Relaxed structures from a DFT study of Cd on Si's site in SiC (P63mc)

They can include metastable forms and reference structures, such as a clean host or a free molecule. Learned potentials proposed many of the starting structures, and made any amorphous part.

A periodic cell (C200CdSi199, net moment 2 μB), relaxed in DD-r2SCAN (15.1% exact exchange):
400
Lattice="15.3472 0 0 -7.6736 13.291 0 0 0 20.0951" pbc="T T T"
Si 0 0.001 -0.001
Si 12.277 0.001 -0.001
Si -1.535 2.659 0
Si 1.534 2.658 -0.001
Si 10.743 2.658 -0.001
Si -3.07 5.317 -0.001
Si -0.001 5.317 -0.001
C 6.138 5.059 1.766
C 4.38 8.104 1.767
C 7.897 8.104 1.767
C -0.001 0.002 1.884
C 3.071 -0.001 1.881
C 9.206 -0.001 1.881
C 12.277 0.003 1.884
C 4.594 2.63 1.878
C 7.683 2.63 1.878
C -1.535 2.659 1.884
C 1.532 2.658 1.884
C 10.744 2.658 1.884
C -3.068 5.316 1.884
C -0.002 5.316 1.884
C 3.067 5.316 1.885
C 9.21 5.316 1.885
C -4.575 7.981 1.878
C -1.535 7.977 1.881
C 1.504 7.981 1.878
C -3.066 10.635 1.881
C -0.004 10.635 1.881
C 6.138 10.635 1.885
C -6.119 10.656 1.878
C 3.049 10.656 1.878
C -1.535 13.287 1.881
Si -0.002 1.774 2.514
Si 3.061 1.764 2.515
Si 6.138 1.764 2.513
Si 9.216 1.764 2.515
Si 12.279 1.774 2.514
Si -1.535 4.429 2.514
Si 1.531 4.429 2.515
Si 4.583 4.4 2.519
Si 7.694 4.4 2.519
Si 10.746 4.429 2.515
Si -3.058 7.086 2.516
Si -0.012 7.086 2.516
Si 3.032 7.086 2.519
Si 9.245 7.086 2.519
Si -1.535 9.748 2.512
Si -4.597 9.752 2.513
Si 1.527 9.752 2.513
Si 4.587 9.781 2.52
Si 7.689 9.781 2.52
Si -6.136 12.417 2.516
Si -3.069 12.405 2.512
Si -0.002 12.405 2.512
Si 3.066 12.417 2.516
Si 6.138 12.41 2.515
Cd 6.138 7.089 2.556
C -0.001 1.773 4.404
C 3.069 1.772 4.405
C 6.138 1.771 4.403
C 9.208 1.772 4.405
C 12.277 1.773 4.404
C -1.535 4.431 4.404
C 1.535 4.431 4.405
C 4.608 4.432 4.408
C 7.669 4.432 4.408
C 10.742 4.431 4.405
C -3.069 7.089 4.405
C -0.001 7.089 4.405
C 3.072 7.092 4.408
C 9.205 7.092 4.408
C -4.604 9.748 4.403
C -1.535 9.747 4.402
C 1.533 9.748 4.403
C 4.602 9.743 4.408
C 7.675 9.743 4.408
C -6.139 12.406 4.405
C -3.07 12.405 4.402
C -0.001 12.405 4.402
C 3.069 12.406 4.405
C 6.138 12.405 4.405
C 6.138 7.089 4.664
Si -0.001 0 5.026
Si 3.069 0 5.026
Si 6.138 0 5.025
Si 9.207 0 5.026
Si 12.277 0 5.026
Si -1.535 2.659 5.025
Si 1.534 2.659 5.026
Si 4.605 2.659 5.028
Si 7.671 2.659 5.028
Si 10.742 2.659 5.026
Si -3.07 5.317 5.026
Si 0 5.317 5.026
Si 3.072 5.319 5.027
Si 9.204 5.319 5.027
Si -4.606 7.976 5.028
Si -1.535 7.976 5.026
Si 1.535 7.976 5.028
Si -6.139 10.632 5.028
Si -3.07 10.633 5.025
Si -0.001 10.633 5.025
Si 3.069 10.632 5.028
Si 6.138 10.629 5.027
Si 6.138 5.32 5.078
Si 4.606 7.974 5.079
Si 7.67 7.974 5.079
C 0 0 6.909
C 3.069 0 6.909
C 6.138 0 6.909
C 9.207 0 6.909
C 12.277 0 6.909
C -1.535 2.659 6.909
C 1.535 2.659 6.909
C 4.604 2.656 6.913
C 7.673 2.656 6.913
C 10.742 2.659 6.909
C -3.07 5.317 6.909
C 0 5.317 6.909
C 3.07 5.318 6.912
C 9.206 5.318 6.912
C -4.602 7.977 6.913
C -1.535 7.975 6.909
C 1.532 7.977 6.913
C -6.137 10.635 6.913
C -3.069 10.634 6.909
C -0.001 10.634 6.909
C 3.066 10.635 6.913
C 6.138 10.632 6.912
C 6.138 5.292 6.956
C 4.582 7.988 6.957
C 7.695 7.988 6.957
Si 1.534 0.886 7.537
Si 4.603 0.885 7.538
Si 7.674 0.885 7.538
Si 10.742 0.886 7.537
Si 13.812 0.886 7.537
Si 0 3.545 7.537
Si 3.07 3.545 7.539
Si 9.207 3.545 7.539
Si 12.277 3.545 7.537
Si -1.535 6.203 7.537
Si 1.535 6.204 7.539
Si 10.742 6.204 7.539
Si -3.069 8.861 7.538
Si -0.002 8.861 7.538
Si -4.604 11.521 7.538
Si -1.535 11.519 7.537
Si 1.533 11.521 7.538
Si 4.603 11.518 7.539
Si 7.674 11.518 7.539
Si 6.138 3.534 7.56
Si 4.604 6.203 7.554
Si 7.673 6.203 7.554
Si 3.059 8.867 7.56
Si 6.138 8.861 7.554
Si 9.218 8.867 7.56
C 1.534 0.886 9.427
C 4.603 0.885 9.428
C 7.673 0.885 9.428
C 10.742 0.886 9.427
C 13.812 0.887 9.427
C -0.001 3.545 9.427
C 3.069 3.544 9.429
C 6.138 3.535 9.444
C 9.207 3.544 9.429
C 12.277 3.545 9.427
C -1.535 6.203 9.427
C 1.534 6.204 9.429
C 4.602 6.202 9.441
C 7.675 6.202 9.441
C 10.743 6.204 9.429
C -3.069 8.862 9.428
C -0.002 8.862 9.428
C 3.061 8.866 9.444
C 6.138 8.863 9.441
C 9.216 8.866 9.444
C -4.604 11.52 9.428
C -1.535 11.519 9.427
C 1.533 11.52 9.428
C 4.603 11.519 9.429
C 7.674 11.519 9.429
Si -0.001 0.001 10.047
Si 3.069 0 10.047
Si 6.138 0 10.047
Si 9.208 0 10.047
Si 12.277 0.001 10.047
Si -1.535 2.659 10.047
Si 1.534 2.659 10.047
Si 10.743 2.659 10.047
Si -3.07 5.317 10.047
Si -0.001 5.317 10.047
Si -1.535 7.975 10.047
Si -3.069 10.634 10.047
Si -0.001 10.634 10.047
Si 4.602 2.655 10.053
Si 7.674 2.655 10.053
Si 3.068 5.316 10.052
Si 6.138 5.314 10.054
Si 9.209 5.316 10.052
Si -4.601 7.976 10.053
Si 1.531 7.976 10.053
Si 4.601 7.977 10.054
Si 7.676 7.977 10.054
Si -6.137 10.636 10.053
Si 3.067 10.636 10.053
Si 6.138 10.634 10.052
C -0.001 0.001 11.931
C 3.069 0.001 11.931
C 6.138 0 11.931
C 9.208 0.001 11.931
C 12.278 0.001 11.931
C -1.535 2.659 11.931
C 1.533 2.658 11.931
C 4.602 2.657 11.935
C 7.675 2.657 11.935
C 10.744 2.658 11.931
C -3.069 5.316 11.931
C -0.001 5.316 11.931
C 3.067 5.316 11.934
C 6.138 5.316 11.936
C 9.21 5.316 11.934
C -4.602 7.974 11.935
C -1.535 7.975 11.931
C 1.532 7.974 11.935
C 4.603 7.976 11.936
C 7.674 7.976 11.936
C -6.139 10.636 11.935
C -3.07 10.633 11.931
C -0.001 10.633 11.931
C 3.069 10.636 11.935
C 6.138 10.635 11.934
Si -0.001 1.773 12.559
Si 3.067 1.772 12.559
Si 6.138 1.772 12.559
Si 9.21 1.772 12.559
Si 12.278 1.773 12.559
Si -1.535 4.43 12.559
Si 1.533 4.43 12.56
Si 4.603 4.43 12.56
Si 7.674 4.43 12.56
Si 10.744 4.43 12.56
Si -3.068 7.088 12.559
Si -0.002 7.088 12.559
Si 3.068 7.088 12.56
Si 6.138 7.089 12.56
Si 9.209 7.088 12.56
Si -4.604 9.748 12.559
Si -1.535 9.747 12.558
Si 1.533 9.748 12.559
Si 4.604 9.748 12.56
Si 7.673 9.748 12.56
Si -6.14 12.408 12.559
Si -3.07 12.406 12.558
Si 0 12.406 12.558
Si 3.069 12.408 12.559
Si 6.138 12.407 12.56
C -0.001 1.773 14.45
C 3.066 1.772 14.447
C 6.138 1.772 14.448
C 9.211 1.772 14.447
C 12.278 1.773 14.45
C -1.535 4.43 14.45
C 1.533 4.43 14.449
C 4.602 4.43 14.448
C 7.674 4.43 14.448
C 10.744 4.43 14.449
C -3.068 7.087 14.447
C -0.003 7.087 14.447
C 3.068 7.088 14.448
C 6.138 7.089 14.448
C 9.209 7.088 14.448
C -4.604 9.747 14.448
C -1.535 9.747 14.448
C 1.534 9.747 14.448
C 4.604 9.749 14.448
C 7.673 9.749 14.448
C -6.14 12.408 14.447
C -3.07 12.406 14.448
C 0 12.406 14.448
C 3.07 12.408 14.447
C 6.138 12.407 14.449
Si -0.001 0.002 15.07
Si 3.068 0.001 15.068
Si 6.138 0 15.067
Si 9.209 0.001 15.068
Si 12.277 0.002 15.07
Si -1.535 2.659 15.071
Si 1.533 2.658 15.07
Si 4.601 2.657 15.064
Si 7.676 2.657 15.064
Si 10.744 2.658 15.07
Si -3.069 5.316 15.07
Si -0.001 5.316 15.07
Si 3.067 5.316 15.067
Si 6.138 5.316 15.065
Si 9.209 5.316 15.067
Si -4.602 7.974 15.064
Si -1.535 7.974 15.068
Si 1.531 7.974 15.064
Si 4.603 7.975 15.065
Si 7.674 7.975 15.065
Si -6.139 10.637 15.064
Si -3.07 10.633 15.067
Si -0.001 10.633 15.067
Si 3.069 10.637 15.064
Si 6.138 10.635 15.067
C 4.599 2.654 16.944
C 7.678 2.654 16.944
C 6.138 5.314 16.947
C -4.599 7.973 16.944
C 1.528 7.973 16.944
C 4.601 7.977 16.947
C 7.676 7.977 16.947
C -6.138 10.639 16.944
C 3.068 10.639 16.944
C -0.001 0.001 16.954
C 3.068 0.001 16.952
C 6.138 0 16.951
C 9.209 0.001 16.952
C 12.277 0.001 16.954
C -1.535 2.659 16.955
C 1.533 2.658 16.954
C 10.743 2.658 16.954
C -3.069 5.316 16.954
C -0.001 5.316 16.954
C 3.067 5.315 16.95
C 9.21 5.315 16.95
C -1.535 7.974 16.952
C -3.069 10.634 16.951
C -0.001 10.634 16.951
C 6.138 10.636 16.95
Si 1.534 0.886 17.582
Si 4.603 0.885 17.578
Si 7.674 0.885 17.578
Si 10.743 0.886 17.582
Si 13.812 0.887 17.583
Si -0.001 3.545 17.583
Si 3.069 3.544 17.579
Si 6.138 3.532 17.559
Si 9.208 3.544 17.579
Si 12.277 3.545 17.583
Si -1.535 6.203 17.582
Si 1.533 6.203 17.579
Si 4.601 6.201 17.571
Si 7.676 6.201 17.571
Si 10.743 6.203 17.579
Si -3.068 8.862 17.578
Si -0.002 8.862 17.578
Si 3.058 8.867 17.559
Si 6.138 8.864 17.571
Si 9.219 8.867 17.559
Si -4.603 11.521 17.578
Si -1.535 11.519 17.579
Si 1.533 11.521 17.578
Si 4.603 11.52 17.579
Si 7.674 11.52 17.579
C 6.138 3.517 19.434
C 3.045 8.875 19.434
C 9.232 8.875 19.434
C 1.534 0.886 19.473
C 4.603 0.882 19.468
C 7.674 0.882 19.468
C 10.742 0.886 19.473
C 13.812 0.886 19.474
C 0 3.545 19.474
C 3.07 3.544 19.472
C 9.207 3.544 19.472
C 12.277 3.545 19.474
C -1.535 6.203 19.473
C 1.534 6.204 19.472
C 4.601 6.202 19.46
C 7.675 6.202 19.46
C 10.743 6.204 19.472
C -3.066 8.863 19.468
C -0.005 8.863 19.468
C 6.138 8.864 19.461
C -4.601 11.522 19.468
C -1.535 11.519 19.47
C 1.531 11.522 19.468
C 4.603 11.519 19.472
C 7.674 11.519 19.472
Si 6.138 5.292 20.041
Si 4.582 7.987 20.041
Si 7.695 7.987 20.041
Si 3.069 0 20.091
Si 6.138 -0.001 20.091
Si 9.207 0 20.091
Si 4.604 2.652 20.085
Si 7.673 2.652 20.085
Si 3.069 5.317 20.092
Si 9.207 5.317 20.092
Si -4.599 7.978 20.085
Si -1.535 7.975 20.091
Si 1.528 7.978 20.085
Si -6.134 10.637 20.085
Si -3.069 10.634 20.091
Si -0.002 10.634 20.091
Si 3.063 10.637 20.085
Si 6.138 10.633 20.092

A periodic cell (C200CdSi199, charge -1, net moment 1 μB), relaxed in DD-r2SCAN (15.1% exact exchange):
400
Lattice="15.3472 0 0 -7.6736 13.291 0 0 0 20.0951" pbc="T T T"
Si 0 -0.001 0
Si -1.535 2.657 -0.001
Si 1.535 2.657 -0.001
Si 0 5.315 -0.001
Si 3.07 5.316 -0.001
Si 6.139 5.317 0
Si 9.207 5.317 0
Si 12.276 5.316 -0.001
Si 4.605 7.974 0
Si 7.673 7.975 0.001
Si 10.742 7.974 0
Si -6.139 10.632 0
Si -3.071 10.632 -0.002
Si 3.07 10.632 -0.002
Si 6.139 10.632 0
C 0 -0.001 1.881
C 1.538 2.655 1.878
C 4.611 2.659 1.871
C 7.673 2.658 1.879
C 10.736 2.659 1.871
C 13.809 2.655 1.878
C 0 5.316 1.88
C 3.071 5.316 1.88
C 6.139 5.316 1.883
C 9.207 5.316 1.883
C 12.275 5.316 1.88
C -4.605 7.974 1.883
C -1.539 7.976 1.875
C 1.538 7.976 1.875
C 4.605 7.974 1.883
C 7.673 7.974 1.884
C -6.139 10.632 1.883
C -3.07 10.631 1.88
C 0 10.632 1.88
C 3.069 10.631 1.88
C 6.139 10.632 1.883
C -4.603 13.283 1.871
C -1.534 13.289 1.879
C 1.534 13.289 1.879
C 4.602 13.283 1.871
Si 0 1.771 2.516
Si 3.081 1.764 2.496
Si 6.14 1.771 2.509
Si 9.206 1.771 2.509
Si 12.266 1.764 2.496
Si -1.538 4.426 2.509
Si 1.538 4.426 2.509
Si 4.605 4.428 2.512
Si 7.673 4.429 2.513
Si 10.742 4.428 2.512
Si -3.07 7.087 2.512
Si 0 7.095 2.494
Si 3.07 7.087 2.512
Si 6.139 7.088 2.514
Si 9.208 7.088 2.514
Si -4.605 9.746 2.513
Si -1.536 9.746 2.509
Si 1.535 9.746 2.509
Si 4.604 9.746 2.513
Si 7.673 9.747 2.514
Si -6.139 12.406 2.512
Si -3.069 12.403 2.509
Si 0 12.404 2.51
Si 3.068 12.403 2.509
Si 6.138 12.406 2.512
C 0 1.774 4.398
C 3.096 1.757 4.359
C 6.145 1.769 4.395
C 9.202 1.769 4.395
C 12.25 1.757 4.359
C -1.54 4.427 4.394
C 1.539 4.427 4.394
C 4.605 4.428 4.401
C 7.673 4.429 4.402
C 10.741 4.428 4.401
C -3.071 7.088 4.401
C 0 7.11 4.371
C 3.07 7.088 4.401
C 6.139 7.088 4.403
C 9.208 7.088 4.403
C -4.605 9.746 4.402
C -1.536 9.748 4.397
C 1.535 9.748 4.397
C 4.604 9.746 4.402
C 7.673 9.747 4.403
C -6.138 12.406 4.401
C -3.065 12.399 4.396
C 0 12.402 4.398
C 3.064 12.399 4.396
C 6.137 12.406 4.401
Si 0 0.009 5.027
Si 3.077 -0.001 5.018
Si 12.27 -0.001 5.018
Si 1.566 2.639 5.012
Si 13.78 2.639 5.012
Si 4.61 2.651 5.021
Si 7.673 2.655 5.023
Si 10.737 2.651 5.021
Si -3.068 5.312 5.026
Si 0 5.327 4.976
Si 3.068 5.312 5.026
Si 6.138 5.314 5.025
Si 9.208 5.314 5.025
Si -4.605 7.974 5.025
Si -1.536 7.977 5.019
Si 1.536 7.977 5.019
Si 4.604 7.974 5.025
Si 7.673 7.976 5.024
Si -6.139 10.637 5.025
Si -3.069 10.632 5.022
Si 0 10.632 5.021
Si 3.068 10.632 5.022
Si 6.138 10.637 5.025
Si -1.533 13.289 5.02
Si 1.533 13.289 5.02
C 1.754 2.555 6.809
C 13.593 2.555 6.809
C 0 5.599 6.8
C 0 0.01 6.909
C 4.652 2.657 6.905
C 7.673 2.657 6.907
C 10.694 2.657 6.905
C 3.077 5.314 6.91
C 6.143 5.318 6.909
C 9.203 5.318 6.909
C 12.269 5.314 6.91
C -1.548 8 6.905
C 1.547 8 6.905
C 4.608 7.976 6.909
C 7.673 7.977 6.908
C 10.739 7.976 6.909
C -6.14 10.634 6.908
C -3.067 10.63 6.906
C 0 10.633 6.906
C 3.067 10.63 6.906
C 6.139 10.634 6.908
C -4.581 13.262 6.903
C -1.529 13.286 6.904
C 1.529 13.286 6.904
C 4.58 13.262 6.903
Si 1.565 0.888 7.522
Si 4.612 0.885 7.531
Si 7.673 0.886 7.533
Si 10.735 0.885 7.531
Si 13.782 0.888 7.522
Si 3.101 3.52 7.524
Si 6.153 3.542 7.535
Si 9.194 3.542 7.535
Si 12.245 3.52 7.524
Si -1.564 6.226 7.547
Si 1.563 6.226 7.547
Si 4.607 6.201 7.537
Si 7.673 6.205 7.536
Si 10.739 6.201 7.537
Si -3.078 8.869 7.538
Si 0 8.864 7.537
Si 3.077 8.869 7.538
Si 6.141 8.864 7.536
Si 9.206 8.864 7.536
Si -4.599 11.513 7.535
Si -1.534 11.518 7.534
Si 1.534 11.518 7.534
Si 4.598 11.513 7.535
Si 7.673 11.532 7.535
Cd 0 3.507 7.558
C 1.538 0.897 9.425
C 4.606 0.887 9.425
C 7.673 0.886 9.426
C 10.74 0.887 9.425
C 13.809 0.897 9.425
C 3.073 3.542 9.427
C 6.142 3.546 9.429
C 9.205 3.546 9.429
C 12.274 3.542 9.427
C -1.534 6.204 9.435
C 1.533 6.204 9.435
C 4.605 6.204 9.428
C 7.673 6.205 9.428
C 10.741 6.204 9.428
C -3.071 8.863 9.429
C 0 8.861 9.428
C 3.07 8.863 9.429
C 6.139 8.864 9.427
C 9.207 8.864 9.427
C -4.604 11.521 9.427
C -1.535 11.519 9.426
C 1.534 11.519 9.426
C 4.603 11.521 9.427
C 7.673 11.525 9.426
C 0 3.559 9.691
Si 0 0.015 10.038
Si 3.065 0.008 10.044
Si 6.138 0.002 10.045
Si 9.209 0.002 10.045
Si 12.281 0.008 10.044
Si 4.601 2.66 10.047
Si 7.673 2.659 10.048
Si 10.745 2.66 10.047
Si 3.068 5.31 10.045
Si 6.139 5.317 10.047
Si 9.208 5.317 10.047
Si 12.279 5.31 10.045
Si -4.605 7.975 10.047
Si 4.605 7.975 10.047
Si 7.673 7.977 10.047
Si -6.14 10.638 10.045
Si -3.071 10.636 10.047
Si 0 10.634 10.047
Si 3.071 10.636 10.047
Si 6.14 10.638 10.045
Si -1.532 2.67 10.087
Si 1.531 2.67 10.087
Si 0 5.314 10.097
Si -1.535 7.974 10.051
Si 1.534 7.974 10.051
C 0 0.005 11.931
C 3.072 0.001 11.934
C 6.139 0.001 11.932
C 9.207 0.001 11.932
C 12.275 0.001 11.934
C 4.607 2.657 11.936
C 7.673 2.658 11.934
C 10.739 2.657 11.936
C -3.069 5.317 11.935
C 3.069 5.317 11.935
C 6.139 5.317 11.933
C 9.208 5.317 11.933
C -4.605 7.976 11.933
C -1.535 7.98 11.938
C 1.535 7.98 11.938
C 4.604 7.976 11.933
C 7.673 7.976 11.932
C -6.139 10.636 11.932
C -3.07 10.635 11.933
C 0 10.634 11.933
C 3.069 10.635 11.933
C 6.139 10.636 11.932
C 1.556 2.649 11.976
C 13.791 2.649 11.976
C 0 5.347 11.981
Si 0 1.776 12.57
Si 3.077 1.769 12.578
Si 6.139 1.773 12.56
Si 9.207 1.773 12.56
Si 12.27 1.769 12.578
Si -1.534 4.432 12.573
Si 1.533 4.432 12.573
Si 4.603 4.43 12.56
Si 7.673 4.431 12.559
Si 10.744 4.43 12.56
Si -3.069 7.089 12.56
Si 0 7.102 12.583
Si 3.068 7.089 12.56
Si 6.138 7.089 12.559
Si 9.208 7.089 12.559
Si -4.605 9.749 12.558
Si -1.536 9.749 12.561
Si 1.536 9.749 12.561
Si 4.605 9.749 12.558
Si 7.673 9.75 12.558
Si -6.14 12.41 12.557
Si -3.07 12.406 12.559
Si 0 12.406 12.559
Si 3.07 12.406 12.559
Si 6.139 12.41 12.557
C -4.605 9.748 14.45
C 4.604 9.748 14.45
C 7.673 9.748 14.449
C 0 1.772 14.462
C 3.077 1.769 14.466
C 6.14 1.772 14.452
C 9.207 1.772 14.452
C 12.27 1.769 14.466
C -1.537 4.433 14.464
C 1.536 4.433 14.464
C 4.604 4.431 14.453
C 7.673 4.431 14.45
C 10.742 4.431 14.453
C -3.069 7.09 14.453
C 0 7.1 14.469
C 3.069 7.09 14.453
C 6.139 7.09 14.45
C 9.208 7.09 14.45
C -1.536 9.749 14.452
C 1.535 9.749 14.452
C -6.139 12.407 14.451
C -3.069 12.405 14.451
C 0 12.406 14.45
C 3.068 12.405 14.451
C 6.138 12.407 14.451
Si 0 0.001 15.073
Si 3.071 -0.001 15.075
Si 6.139 0 15.07
Si 9.208 0 15.07
Si 12.276 -0.001 15.075
Si 1.537 2.658 15.075
Si 4.607 2.658 15.075
Si 7.673 2.658 15.07
Si 10.74 2.658 15.075
Si 13.81 2.658 15.075
Si -3.07 5.317 15.074
Si 0 5.32 15.076
Si 3.07 5.317 15.074
Si 6.138 5.317 15.07
Si 9.208 5.317 15.07
Si -4.605 7.976 15.07
Si -1.536 7.979 15.077
Si 1.536 7.979 15.077
Si 4.604 7.976 15.07
Si 7.673 7.976 15.07
Si -6.139 10.635 15.069
Si -3.07 10.634 15.07
Si 0 10.634 15.07
Si 3.069 10.634 15.07
Si 6.139 10.635 15.069
C 6.139 0 16.954
C 9.208 0 16.954
C -1.536 2.658 16.959
C 1.535 2.658 16.959
C 4.606 2.659 16.958
C 7.673 2.659 16.954
C 10.74 2.659 16.958
C -3.071 5.318 16.958
C 0 5.318 16.96
C 3.071 5.318 16.958
C 6.139 5.318 16.954
C 9.207 5.318 16.954
C -4.606 7.975 16.955
C -1.537 7.976 16.959
C 1.537 7.976 16.959
C 4.605 7.975 16.955
C 7.673 7.975 16.954
C -6.14 10.632 16.954
C -3.07 10.633 16.954
C 0 10.633 16.955
C 3.07 10.633 16.954
C 6.139 10.632 16.954
C -7.674 13.29 16.957
C -4.604 13.289 16.958
C 4.604 13.289 16.958
Si 1.534 0.885 17.584
Si 4.604 0.886 17.583
Si 7.673 0.887 17.582
Si 10.742 0.886 17.583
Si 13.812 0.885 17.584
Si 0 3.544 17.585
Si 3.07 3.545 17.585
Si 6.14 3.546 17.583
Si 9.207 3.546 17.583
Si 12.277 3.545 17.585
Si -1.536 6.203 17.585
Si 1.535 6.203 17.585
Si 4.605 6.203 17.584
Si 7.673 6.203 17.583
Si 10.742 6.203 17.584
Si -3.072 8.861 17.584
Si 0 8.861 17.584
Si 3.071 8.861 17.584
Si 6.139 8.861 17.583
Si 9.207 8.861 17.583
Si -4.605 11.517 17.583
Si -1.535 11.519 17.582
Si 1.535 11.519 17.582
Si 4.604 11.517 17.583
Si 7.673 11.519 17.584
C 1.535 0.884 19.472
C 4.605 0.885 19.471
C 7.673 0.886 19.471
C 10.742 0.885 19.471
C 13.812 0.884 19.472
C 0 3.543 19.473
C 3.07 3.544 19.472
C 6.141 3.546 19.47
C 9.206 3.546 19.47
C 12.276 3.544 19.472
C -1.536 6.202 19.473
C 1.535 6.202 19.473
C 4.605 6.203 19.473
C 7.673 6.203 19.473
C 10.741 6.203 19.473
C -3.072 8.861 19.472
C 0 8.86 19.472
C 3.071 8.861 19.472
C 6.139 8.86 19.473
C 9.207 8.86 19.473
C -4.605 11.515 19.47
C -1.535 11.518 19.472
C 1.535 11.518 19.472
C 4.604 11.515 19.47
C 7.673 11.518 19.473
Si 6.139 0 20.093
Si 9.208 0 20.093
Si 4.607 2.659 20.09
Si 7.673 2.659 20.093
Si 10.74 2.659 20.09
Si -1.537 7.975 20.091
Si 1.537 7.975 20.091
Si 0 10.632 20.093
Si -4.604 13.287 20.09
Si 4.604 13.287 20.09
